Relaxed structures from a DFT study of a Si dangling bond (backed by three Si, a centre of the Pb family) near the interface of SiO2 on Si(111)

They can include metastable forms and reference structures, such as a clean host or a free molecule. Learned potentials proposed many of the starting structures, and made any amorphous part.

A periodic cell (H5O85Si182, charge +1), relaxed in HSE06:
272
Lattice="11.5491 0 0 0 13.3358 0 -0.2515 0.7446 30.4363" pbc="T T T"
Si 9.542 3.624 0.56
Si 7.609 0.214 0.66
Si 11.446 0.288 0.692
Si 0.026 6.91 0.747
Si 3.753 6.937 0.741
Si 1.846 10.287 0.736
Si 5.597 10.345 0.684
Si 9.586 10.269 0.679
Si 3.779 0.404 0.801
Si 1.956 3.465 0.759
Si 5.671 3.607 0.842
Si 7.611 6.863 0.856
Si 7.583 9.18 1.349
Si 7.645 2.472 1.407
Si 11.457 2.513 1.444
Si 1.849 12.53 1.449
Si 1.893 5.729 1.495
Si 9.605 5.81 1.484
Si 11.487 9.147 1.501
Si 3.747 9.16 1.519
Si 5.67 12.531 1.509
Si 9.543 12.483 1.475
Si 5.656 5.826 1.593
Si 3.816 2.512 1.773
Si 7.64 2.481 3.793
Si 11.464 2.501 3.821
Si 9.579 5.809 3.84
Si 7.609 9.17 3.751
Si 11.47 9.151 3.849
Si 1.842 12.508 3.82
Si 9.543 12.49 3.831
Si 1.865 5.784 3.857
Si 5.677 5.832 3.922
Si 3.768 9.16 3.865
Si 5.685 12.505 3.862
Si 3.784 2.498 4.06
Si 9.548 1.377 4.615
Si 7.634 4.706 4.602
Si 1.843 8.025 4.615
Si 9.524 8.049 4.592
Si 5.705 8.07 4.633
Si 3.754 11.39 4.634
Si 7.614 11.373 4.603
Si 11.469 11.383 4.612
Si 1.816 1.372 4.666
Si 5.737 1.374 4.677
Si 3.77 4.732 4.737
Si 11.48 4.702 4.65
Si 1.822 1.369 7.021
Si 5.719 1.37 7.019
Si 9.543 1.377 6.976
Si 7.63 4.716 6.961
Si 11.473 4.709 6.999
Si 1.845 8.036 6.968
Si 9.533 8.048 6.964
Si 5.704 8.064 6.989
Si 3.76 11.385 6.994
Si 7.621 11.371 6.966
Si 11.463 11.38 6.969
Si 3.77 4.726 7.062
Si 1.828 10.257 7.75
Si 7.632 0.248 7.774
Si 3.768 0.271 7.785
Si 11.445 0.254 7.789
Si 1.837 3.597 7.792
Si 5.716 3.603 7.765
Si 9.537 3.6 7.757
Si 7.615 6.936 7.77
Si 11.464 6.94 7.755
Si 3.773 6.958 7.784
Si 5.693 10.282 7.774
Si 9.543 10.267 7.764
Si 7.621 0.249 10.125
Si 11.438 0.252 10.145
Si 1.839 3.604 10.137
Si 5.722 3.607 10.108
Si 9.533 3.609 10.108
Si -0.074 6.941 10.113
Si 3.772 6.947 10.131
Si 7.614 6.941 10.135
Si 1.818 10.248 10.104
Si 5.696 10.277 10.131
Si 9.545 10.271 10.129
Si 3.767 0.272 10.151
Si 3.79 2.522 10.883
Si 7.625 2.467 10.897
Si 11.445 2.49 10.88
Si 1.85 5.828 10.911
Si 5.682 5.817 10.913
Si 9.55 5.836 10.885
Si 11.449 9.145 10.943
Si 3.755 9.175 10.89
Si 7.623 9.17 10.917
Si 1.826 12.464 10.877
Si 5.695 12.491 10.933
Si 9.515 12.481 10.961
Si 11.431 2.506 13.221
Si 3.802 2.561 13.231
Si 9.567 5.84 13.23
Si 3.748 9.159 13.235
Si 1.803 12.447 13.223
Si 7.648 2.472 13.251
Si 1.863 5.827 13.269
Si 5.675 5.806 13.27
Si 11.434 9.132 13.318
Si 7.629 9.171 13.277
Si 5.7 12.487 13.301
Si 9.488 12.49 13.332
Si 1.863 1.383 13.78
Si 7.649 4.708 13.942
Si 5.682 1.399 14.021
Si -0.07 4.718 14.023
Si 5.686 8.053 13.955
Si 3.748 11.387 14.024
Si 9.553 1.386 14.122
Si 1.848 8.041 14.061
Si 9.497 8.017 14.137
Si 11.409 11.368 14.065
Si 3.753 4.744 14.181
Si 7.579 11.354 14.191
Si 1.841 1.396 16.08
Si 7.685 4.667 16.254
Si 5.683 8.043 16.269
Si 5.745 1.447 16.406
Si -0.041 4.724 16.368
Si 1.865 8.034 16.413
Si 3.716 11.296 16.414
Si 11.345 11.359 16.418
Si 9.59 1.417 16.511
Si 9.465 7.943 16.529
Si 3.753 4.756 16.62
Si 7.542 11.329 16.608
Si 3.777 13.592 16.624
Si 1.712 10.263 17.12
Si 0.039 13.607 17.064
Si 1.801 3.485 17.157
Si 5.777 3.689 17.172
Si 9.604 3.684 17.246
Si 7.437 6.795 17.173
Si -0.054 6.93 17.189
Si 7.617 13.623 17.2
Si 3.842 7.067 17.32
Si 5.573 10.148 17.3
Si 9.474 10.156 17.319
O 0.577 13.78 18.614
O 1.511 2.989 18.713
O 6.906 6.476 18.72
O 1.625 10.303 18.745
O 7.433 0.515 18.816
O 6.117 3.898 18.771
O 9.724 3.909 18.877
O 4.137 7.447 18.915
O 5.247 9.847 18.901
O 9.545 9.953 18.958
Si 1.233 1.612 19.529
Si 0.166 6.811 19.52
Si 6.553 5.186 19.67
H 1.21 5.826 19.879
Si 4.544 8.722 19.873
O 10.254 6.264 20.051
O 0.607 8.272 20.116
O 7.998 11.677 20.11
O 2.626 1.086 20.16
Si 9.519 4.816 20.219
Si 1.612 9.551 20.171
Si 8.057 13.282 20.182
O 9.573 13.794 20.327
Si 8.906 10.37 20.386
O 7.927 4.904 20.461
O 3.144 9.193 20.521
O 0.193 1.85 20.728
O 5.307 5.386 20.687
O 7.983 9.223 21.033
O 5.536 8.486 21.144
O 1.119 10.629 21.248
Si 10.666 0.871 21.438
O 10.06 10.682 21.443
O 7.248 13.819 21.431
O 4.802 1.365 21.516
O 10.136 4.134 21.52
Si 3.203 1.441 21.634
O -0.161 12.867 21.95
Si -0.121 11.26 22.046
O 2.731 2.934 22.06
Si 6.729 9.143 22.055
Si 5.195 5.513 22.302
Si 6.048 0.866 22.401
O 10.037 1.763 22.635
O 1.402 6.845 22.597
O 6.342 10.61 22.607
O 6.649 6.084 22.681
O 3.954 6.451 22.779
O 2.647 13.751 22.766
Si 10.447 3.326 22.869
H 0.627 7.249 22.985
O 5.125 4.099 23.078
O 0.446 3.404 23.205
O 5.593 12.952 23.278
O 6.582 1.993 23.403
O 7.138 8.386 23.443
Si 2.014 3.362 23.459
Si 2.556 6.333 23.615
O 0.002 10.808 23.572
Si 6.06 11.55 23.887
O 2.458 4.783 24.012
Si 7.052 6.876 24.015
O 9.718 3.992 24.128
Si 5.993 3.274 24.16
Si 2.292 0.675 24.339
O 2.391 2.264 24.579
O 8.451 6.307 24.623
O 0.778 13.578 24.64
O 7.242 4.049 24.794
O 4.837 11.018 24.786
O 2.314 10.845 24.937
O 7.343 11.752 24.865
H 9.89 13.086 24.888
O 2.358 7.098 25.035
Si 0.733 10.558 24.98
Si 8.664 4.744 25.065
O 5.828 6.616 25.06
O 0.59 8.998 25.311
O 3.333 13.216 25.279
O 5.029 2.876 25.387
Si 3.561 11.639 25.557
Si 11.15 13.058 25.627
Si 1.469 7.908 26.113
O 0.046 11.547 26.055
Si 7.544 11.975 26.46
O 9.105 4.638 26.614
Si 5.757 6.279 26.648
O 8.945 11.299 26.911
O 7.517 13.538 26.852
O 11.014 13.977 26.934
Si 5.108 3.272 26.95
O 5.829 4.72 27.048
O 0.339 7.118 26.984
O 7.056 7.051 27.167
O 2.473 8.568 27.197
O 3.772 11.454 27.153
O 4.385 6.807 27.277
O 6.368 11.249 27.263
O 3.658 3.35 27.629
O 5.933 2.139 27.734
O 8.503 2.401 27.808
O 10.947 3.152 27.81
O 10.634 9.372 27.801
O 1.593 1.799 27.932
Si 9.433 3.702 27.896
Si 7.312 1.352 27.967
Si -0.002 1.666 28.044
Si 3.767 8.079 28.032
O 4.879 9.239 28.038
Si 5.014 10.842 27.998
O 9.472 7.053 28.123
Si 10.909 7.788 28.094
Si 9.32 10.277 28.103
Si 7.978 7.638 28.315
O 8.081 9.246 28.28
Si 2.705 2.659 28.719
O 9.226 4.42 29.338
O 7.32 0.745 29.461
O 11.117 1.079 29.486
O 3.392 7.678 29.538
O 9.488 11.107 29.474
O 5.064 11.365 29.516
O 3.519 1.597 29.645
O 1.995 3.83 29.604
O 0.013 7.629 29.554
O 7.275 7.23 29.693
H 1.603 10.995 29.681
H 5.256 4.37 29.8

A periodic cell (H5O85Si182, net moment 1 μB), relaxed in HSE06:
272
Lattice="11.5491 0 0 0 13.3358 0 -0.2515 0.7446 30.4363" pbc="T T T"
Si 9.542 3.623 0.558
Si 7.606 0.213 0.657
Si 11.444 0.287 0.693
Si 0.026 6.908 0.742
Si 3.754 6.936 0.738
Si 1.847 10.285 0.735
Si 5.597 10.342 0.686
Si 9.584 10.266 0.678
Si 3.779 0.401 0.798
Si 1.956 3.462 0.755
Si 5.672 3.606 0.839
Si 7.613 6.861 0.856
Si 7.646 2.47 1.406
Si 11.457 2.511 1.444
Si 7.583 9.177 1.352
Si 1.848 12.528 1.449
Si 1.893 5.727 1.492
Si 9.607 5.808 1.484
Si 11.487 9.144 1.499
Si 3.747 9.158 1.521
Si 5.67 12.529 1.51
Si 9.54 12.481 1.474
Si 5.657 5.825 1.59
Si 3.817 2.509 1.769
Si 7.642 2.479 3.794
Si 11.466 2.499 3.822
Si 9.581 5.807 3.84
Si 11.471 9.149 3.847
Si 7.61 9.167 3.754
Si 1.843 12.506 3.82
Si 9.543 12.488 3.83
Si 1.868 5.782 3.854
Si 5.679 5.83 3.919
Si 3.769 9.158 3.866
Si 5.686 12.504 3.863
Si 3.786 2.495 4.056
Si 9.55 1.374 4.617
Si 7.635 4.705 4.602
Si 1.845 8.023 4.616
Si 9.527 8.047 4.594
Si 5.706 8.068 4.636
Si 3.756 11.389 4.637
Si 7.616 11.371 4.605
Si 11.47 11.38 4.613
Si 1.817 1.37 4.667
Si 5.738 1.372 4.679
Si 3.772 4.729 4.734
Si 11.484 4.701 4.65
Si 1.825 1.366 7.022
Si 5.722 1.368 7.021
Si 9.546 1.375 6.978
Si 7.632 4.714 6.961
Si 11.479 4.708 6.998
Si 1.848 8.034 6.969
Si 9.537 8.046 6.966
Si 5.706 8.062 6.991
Si 3.763 11.384 6.997
Si 7.624 11.369 6.968
Si 11.466 11.379 6.97
Si 3.773 4.722 7.058
Si 7.635 0.246 7.779
Si 3.772 0.27 7.791
Si 11.449 0.251 7.794
Si 1.841 3.595 7.795
Si 5.718 3.602 7.767
Si 9.543 3.6 7.754
Si 7.618 6.934 7.773
Si 11.468 6.939 7.758
Si 3.775 6.952 7.782
Si 1.83 10.256 7.753
Si 5.696 10.281 7.778
Si 9.546 10.265 7.766
Si 1.845 3.599 10.14
Si 5.725 3.602 10.11
Si 9.541 3.608 10.1
Si -0.069 6.94 10.117
Si 3.775 6.942 10.126
Si 7.617 6.939 10.138
Si 1.824 10.249 10.107
Si 5.698 10.279 10.135
Si 9.549 10.27 10.132
Si 7.624 13.582 10.129
Si 11.445 0.25 10.15
Si 3.771 0.27 10.157
Si 3.795 2.519 10.896
Si 7.637 2.47 10.89
Si 11.448 2.49 10.883
Si 1.855 5.823 10.913
Si 5.685 5.813 10.913
Si 9.555 5.833 10.885
Si 11.454 9.146 10.945
Si 3.759 9.166 10.885
Si 7.625 9.169 10.919
Si 1.832 12.463 10.891
Si 5.697 12.491 10.947
Si 9.519 12.48 10.965
Si -0.101 2.495 13.221
Si 3.809 2.546 13.243
Si 7.648 2.466 13.238
Si 9.572 5.838 13.231
Si 3.752 9.165 13.225
Si 1.823 12.449 13.237
Si 1.868 5.822 13.272
Si 5.678 5.802 13.271
Si -0.108 9.136 13.322
Si 7.631 9.173 13.28
Si 5.693 12.494 13.315
Si 9.494 12.489 13.336
Si 1.867 1.381 13.822
Si 7.653 4.701 13.933
Si 5.684 8.051 13.946
Si 5.702 1.407 14.044
Si -0.065 4.709 14.02
Si 3.755 11.369 14.049
Si 9.559 1.391 14.111
Si 1.857 8.04 14.053
Si 9.502 8.018 14.131
Si 11.42 11.374 14.068
Si 3.758 4.734 14.182
Si 7.579 11.36 14.19
Si 1.902 1.363 16.105
Si 7.68 4.666 16.245
Si 5.68 8.053 16.261
Si 5.697 1.42 16.398
Si -0.032 4.721 16.365
Si 1.87 8.043 16.405
Si 3.72 11.359 16.408
Si 11.362 11.367 16.423
Si 9.588 1.413 16.5
Si 9.465 7.952 16.524
Si 3.759 4.742 16.622
Si 7.535 11.338 16.608
Si 3.758 13.611 16.991
Si 1.801 3.46 17.145
Si 1.747 10.277 17.107
Si 0.053 13.628 17.052
Si 5.786 3.655 17.159
Si 9.604 3.683 17.227
Si 7.436 6.798 17.152
Si -0.052 6.933 17.169
Si 7.598 13.646 17.182
Si 3.843 7.058 17.304
Si 5.547 10.163 17.282
Si 9.477 10.171 17.305
O 0.541 0.457 18.627
O 1.514 2.996 18.718
O 6.908 6.478 18.705
O 1.624 10.297 18.737
O 7.444 0.525 18.808
O 6.126 3.893 18.763
O 9.72 3.908 18.864
O 4.137 7.444 18.904
O 5.254 9.845 18.894
O 9.54 9.962 18.95
Si 1.225 1.618 19.524
Si 0.171 6.811 19.497
Si 6.558 5.186 19.648
H 1.216 5.827 19.858
Si 4.545 8.722 19.854
O 10.264 6.259 20.045
O 0.612 8.266 20.115
O 7.996 11.685 20.119
O 2.601 1.087 20.19
Si 9.519 4.815 20.201
Si 1.616 9.546 20.156
Si 8.054 13.291 20.172
O 9.567 13.801 20.343
Si 8.906 10.378 20.376
O 7.929 4.915 20.452
O 3.147 9.188 20.516
O 0.19 1.868 20.733
O 5.314 5.387 20.675
O 7.985 9.234 21.035
O 5.535 8.485 21.136
O 1.124 10.621 21.244
Si 10.673 0.878 21.436
O 10.062 10.688 21.436
O 7.235 13.825 21.421
O 4.789 1.379 21.532
O 10.123 4.13 21.512
Si 3.19 1.448 21.647
O -0.15 12.87 21.943
Si 6.723 9.146 22.043
Si -0.116 11.262 22.03
O 2.727 2.941 22.086
Si 5.199 5.51 22.285
Si 6.043 0.871 22.396
O 10.056 1.764 22.65
O 1.405 6.816 22.591
O 6.327 10.607 22.609
O 6.651 6.08 22.68
O 3.958 6.445 22.774
O 2.647 13.76 22.789
Si 10.446 3.334 22.862
H 0.619 7.213 22.964
O 5.128 4.098 23.066
O 0.441 3.449 23.216
O 5.591 12.958 23.28
O 6.587 1.992 23.405
O 7.131 8.388 23.435
Si 2.006 3.374 23.478
Si 2.564 6.328 23.613
O 0.003 10.816 23.563
Si 6.053 11.552 23.883
O 2.474 4.786 24.041
Si 7.047 6.88 24.007
O 9.704 3.993 24.12
Si 5.991 3.274 24.151
Si 2.28 0.684 24.354
O 2.36 2.272 24.603
O 8.443 6.311 24.625
O 0.767 13.577 24.648
O 7.232 4.052 24.8
O 4.83 11.031 24.792
O 2.308 10.854 24.944
O 7.337 11.749 24.863
H 9.876 13.088 24.889
O 2.363 7.113 25.025
Si 0.727 10.565 24.97
Si 8.656 4.745 25.059
O 5.823 6.623 25.058
O 0.587 9.004 25.306
O 3.321 13.228 25.301
O 5.019 2.876 25.375
Si 3.554 11.649 25.564
Si 11.136 13.056 25.627
Si 1.469 7.915 26.103
O 0.031 11.544 26.05
Si 7.539 11.974 26.456
O 9.102 4.638 26.61
Si 5.751 6.278 26.642
O 7.515 13.538 26.849
Si 5.099 3.269 26.939
O 8.94 11.299 26.908
O 11.002 13.97 26.939
O 5.815 4.719 27.042
O 0.34 7.122 26.976
O 7.052 7.042 27.169
O 2.47 8.572 27.193
O 3.768 11.457 27.159
O 4.38 6.809 27.273
O 6.365 11.252 27.265
O 3.65 3.341 27.621
O 5.928 2.138 27.722
O 8.496 2.403 27.806
O 10.942 3.149 27.805
O 10.631 9.372 27.798
O 1.586 1.792 27.932
Si 9.429 3.702 27.892
Si 7.307 1.353 27.962
Si -0.01 1.662 28.043
Si 3.764 8.081 28.027
O 4.878 9.239 28.033
Si 5.012 10.842 27.999
O 9.473 7.053 28.113
Si 10.909 7.788 28.087
Si 9.316 10.275 28.098
Si 7.978 7.633 28.311
O 8.078 9.242 28.269
Si 2.701 2.652 28.715
O 9.226 4.42 29.334
O 7.312 0.747 29.456
O 11.109 1.079 29.486
O 0.012 7.626 29.547
O 3.39 7.681 29.534
O 9.482 11.103 29.47
O 5.064 11.362 29.518
O 3.517 1.591 29.639
O 1.992 3.825 29.6
O 7.28 7.228 29.691
H 1.606 10.992 29.68
H 5.259 4.367 29.796

A periodic cell (H5O85Si182, charge -1), relaxed in HSE06:
272
Lattice="11.5491 0 0 0 13.3358 0 -0.2515 0.7446 30.4363" pbc="T T T"
Si 9.543 3.621 0.555
Si 7.605 0.21 0.655
Si 11.44 0.285 0.699
Si 0.026 6.904 0.733
Si 3.754 6.935 0.734
Si 1.848 10.282 0.734
Si 5.599 10.338 0.693
Si 9.583 10.261 0.677
Si 3.777 0.395 0.794
Si 1.957 3.456 0.75
Si 5.674 3.602 0.834
Si 7.617 6.858 0.854
Si 7.648 2.468 1.405
Si 11.458 2.51 1.446
Si 7.585 9.173 1.358
Si 1.847 12.525 1.449
Si 1.894 5.723 1.486
Si 9.609 5.804 1.485
Si 11.488 9.14 1.495
Si 3.748 9.154 1.525
Si 5.67 12.526 1.511
Si 9.538 12.476 1.476
Si 5.658 5.822 1.585
Si 3.819 2.505 1.764
Si 7.646 2.475 3.793
Si 11.469 2.496 3.823
Si 1.871 5.778 3.849
Si 9.585 5.803 3.84
Si 11.474 9.144 3.844
Si 7.614 9.162 3.758
Si 1.846 12.502 3.82
Si 9.545 12.484 3.831
Si 5.682 5.826 3.915
Si 3.772 9.154 3.869
Si 5.688 12.501 3.864
Si 3.789 2.49 4.051
Si 9.553 1.371 4.618
Si 7.638 4.701 4.603
Si 1.847 8.018 4.616
Si 9.531 8.042 4.597
Si 5.709 8.062 4.638
Si 3.758 11.385 4.639
Si 7.618 11.367 4.608
Si 11.473 11.376 4.613
Si 1.821 1.366 4.668
Si 5.742 1.369 4.679
Si 3.775 4.724 4.73
Si 11.488 4.698 4.651
Si 1.831 1.362 7.022
Si 5.727 1.364 7.021
Si 9.552 1.371 6.979
Si 7.638 4.709 6.962
Si 11.486 4.705 6.998
Si 1.852 8.03 6.969
Si 9.542 8.041 6.969
Si 5.711 8.056 6.993
Si 3.768 11.38 6.998
Si 7.628 11.365 6.97
Si 11.471 11.374 6.97
Si 3.779 4.716 7.054
Si 7.64 0.242 7.78
Si 11.454 0.247 7.796
Si 3.777 0.266 7.793
Si 1.847 3.59 7.796
Si 5.723 3.598 7.769
Si 9.551 3.597 7.756
Si 3.78 6.945 7.782
Si 7.623 6.929 7.775
Si 11.474 6.934 7.762
Si 1.835 10.252 7.755
Si 5.7 10.275 7.78
Si 9.551 10.261 7.769
Si 1.853 3.592 10.14
Si 5.731 3.595 10.111
Si 9.553 3.601 10.102
Si -0.061 6.935 10.121
Si 3.782 6.936 10.126
Si 7.624 6.934 10.141
Si 1.831 10.246 10.109
Si 5.704 10.275 10.136
Si 9.556 10.267 10.134
Si 7.63 13.578 10.13
Si 3.778 0.266 10.158
Si 11.453 13.581 10.152
Si -0.089 2.483 10.892
Si 3.801 2.513 10.902
Si 7.647 2.467 10.889
Si 1.863 5.816 10.915
Si 5.692 5.806 10.914
Si 9.563 5.827 10.888
Si -0.088 9.142 10.948
Si 3.766 9.159 10.886
Si 7.632 9.165 10.921
Si 1.839 12.46 10.896
Si 5.705 12.487 10.95
Si 9.527 12.476 10.967
Si -0.075 2.48 13.232
Si 3.816 2.528 13.247
Si 7.65 2.456 13.234
Si 9.581 5.831 13.235
Si 3.761 9.171 13.224
Si 1.84 12.449 13.24
Si 1.878 5.814 13.275
Si 5.685 5.795 13.272
Si -0.098 9.136 13.324
Si 7.636 9.172 13.282
Si 5.693 12.495 13.315
Si 9.502 12.485 13.338
Si 1.882 1.37 13.874
Si 7.661 4.69 13.927
Si 5.688 8.046 13.941
Si -0.055 4.698 14.019
Si 1.869 8.035 14.045
Si 5.713 1.403 14.06
Si 9.568 1.391 14.103
Si 9.51 8.014 14.128
Si -0.116 11.375 14.068
Si 3.764 11.365 14.07
Si 3.768 4.72 14.182
Si 7.582 11.361 14.187
Si 2.046 1.277 16.154
Si 7.68 4.649 16.239
Si 5.684 8.064 16.255
Si 5.611 1.357 16.403
Si -0.003 4.701 16.364
Si 1.886 8.056 16.396
Si 11.38 11.369 16.424
Si 3.733 11.476 16.418
Si 9.606 1.401 16.486
Si 9.472 7.947 16.523
Si 3.773 4.726 16.624
Si 7.535 11.342 16.606
Si 0.097 13.64 17.033
Si 1.828 3.408 17.124
Si 5.793 3.604 17.14
Si 7.435 6.789 17.131
Si -0.034 6.927 17.147
Si 1.794 10.302 17.08
Si 7.582 13.666 17.147
Si 9.617 3.675 17.208
Si 3.852 7.049 17.287
Si 5.52 10.188 17.255
Si 9.483 10.175 17.291
Si 3.777 13.611 17.407
O 0.501 0.464 18.637
O 1.527 2.99 18.714
O 6.133 3.875 18.748
O 6.906 6.468 18.687
O 1.637 10.291 18.714
O 7.461 0.543 18.782
O 9.724 3.904 18.852
O 4.137 7.444 18.893
O 5.248 9.849 18.875
O 9.537 9.969 18.944
Si 1.211 1.62 19.519
Si 0.175 6.814 19.475
Si 6.56 5.171 19.622
Si 4.541 8.729 19.831
H 1.217 5.832 19.852
O 10.268 6.26 20.027
O 0.611 8.269 20.104
Si 1.618 9.549 20.132
O 7.976 11.691 20.106
Si 8.037 13.299 20.149
Si 9.521 4.817 20.181
O 2.538 1.081 20.267
O 7.93 4.915 20.438
Si 8.901 10.396 20.361
O 9.548 13.796 20.362
O 3.146 9.186 20.509
O 0.153 1.905 20.713
O 5.32 5.376 20.662
O 7.988 9.255 21.045
O 5.534 8.494 21.12
O 1.12 10.626 21.221
Si 10.668 0.894 21.426
O 10.056 10.723 21.423
O 7.2 13.829 21.391
O 10.117 4.145 21.507
O 4.763 1.404 21.558
Si 3.165 1.462 21.687
O -0.132 12.894 21.931
Si 6.713 9.157 22.032
Si -0.111 11.284 22.004
O 2.714 2.957 22.135
Si 5.199 5.505 22.266
Si 6.033 0.884 22.384
O 1.408 6.806 22.583
O 6.303 10.611 22.614
O 10.061 1.774 22.654
O 6.646 6.077 22.676
O 3.957 6.438 22.763
O 2.653 13.777 22.849
Si 10.438 3.347 22.853
H 0.615 7.204 22.939
O 5.125 4.1 23.063
O 0.425 3.486 23.24
O 5.592 12.976 23.286
O 6.601 2 23.392
O 7.117 8.393 23.427
Si 1.986 3.396 23.515
O 0.011 10.836 23.541
Si 2.567 6.336 23.608
Si 6.04 11.565 23.881
Si 7.034 6.887 23.998
Si 5.99 3.273 24.14
O 9.68 3.999 24.11
O 2.471 4.804 24.077
Si 2.265 0.709 24.4
O 8.427 6.319 24.628
O 2.321 2.298 24.653
O 0.751 13.591 24.673
O 7.215 4.058 24.81
O 4.817 11.063 24.803
O 7.329 11.748 24.862
H 9.854 13.103 24.889
O 2.373 7.145 25.01
Si 0.718 10.582 24.954
O 2.297 10.883 24.955
Si 8.643 4.752 25.055
O 5.812 6.634 25.054
O 0.585 9.021 25.294
O 5.015 2.86 25.361
O 3.3 13.255 25.357
Si 3.543 11.673 25.582
Si 11.111 13.06 25.631
O 0.002 11.543 26.038
Si 1.471 7.935 26.089
Si 7.532 11.978 26.453
O 9.097 4.64 26.605
Si 5.736 6.276 26.633
O 7.511 13.542 26.845
Si 5.084 3.259 26.923
O 8.932 11.303 26.908
O 5.786 4.715 27.03
O 0.344 7.135 26.96
O 10.973 13.959 26.955
O 7.042 7.022 27.173
O 2.467 8.586 27.189
O 3.76 11.457 27.175
O 4.369 6.811 27.268
O 6.36 11.259 27.268
O 3.634 3.32 27.605
O 5.919 2.137 27.716
O 8.486 2.41 27.807
O 10.934 3.145 27.8
O 10.627 9.376 27.795
O 1.57 1.777 27.936
Si 9.423 3.705 27.887
Si 7.299 1.355 27.959
Si -0.026 1.656 28.047
Si 3.759 8.087 28.022
O 4.881 9.238 28.028
Si 5.01 10.842 28.003
O 9.473 7.053 28.093
Si 10.909 7.791 28.075
Si 9.308 10.273 28.092
O 8.071 9.236 28.248
Si 7.977 7.627 28.3
Si 2.692 2.638 28.709
O 9.227 4.425 29.33
O 7.306 0.748 29.452
O 11.094 1.082 29.493
O 0.007 7.622 29.536
O 3.384 7.688 29.529
O 9.469 11.095 29.468
O 5.066 11.354 29.523
O 3.512 1.58 29.632
O 1.99 3.816 29.593
O 7.293 7.229 29.689
H 1.611 10.989 29.679
H 5.264 4.362 29.79
